Relaxed surfaces of TeZr8B6N4 (P-6m2)

Miller indices refer to the conventional cell with roughly a = 3.3 Å, c = 25.5 Å. A slab's termination, or an adsorbate's site, needn't be the most stable one. Unless it was free, the lattice is the bulk crystal's, which may come from another functional.

A (0001) slab (12 B, 8 N, 2 Te and 16 Zr atoms), relaxed in r2SCAN:
38
Lattice="3.248 0 0 0 5.6257 0 0 0 40.4849" pbc="T T F"
Te 1.624 4.59 7.442
Zr 0 0.037 9.71
Zr 1.624 2.802 9.75
B 1.624 0.939 11.38
B 0 1.882 11.412
B 0 3.763 11.371
B 1.624 4.698 11.397
Zr 0 0.001 13.13
Zr 1.624 2.819 13.127
N 1.624 0.94 14.57
N 0 3.753 14.573
Zr 0 1.878 15.817
Zr 1.624 4.69 15.813
N 0 0.003 17.073
N 1.624 2.817 17.073
Zr 1.624 0.942 18.519
Zr 0 3.755 18.519
B 0 0.005 20.242
B 0 1.879 20.243
B 1.624 2.817 20.243
B 1.624 4.692 20.242
Zr 1.624 0.942 21.966
Zr 0 3.755 21.966
N 0 0.004 23.412
N 1.624 2.816 23.412
Zr 0 1.877 24.672
Zr 1.624 4.691 24.668
N 1.624 0.941 25.912
N 0 3.753 25.915
Zr 0 0.006 27.358
Zr 1.624 2.814 27.355
B 1.624 0.95 29.114
B 0 1.885 29.088
B 0 3.751 29.105
B 1.624 4.695 29.073
Zr 0 5.615 30.735
Zr 1.624 2.85 30.775
Te 0 1.778 33.043
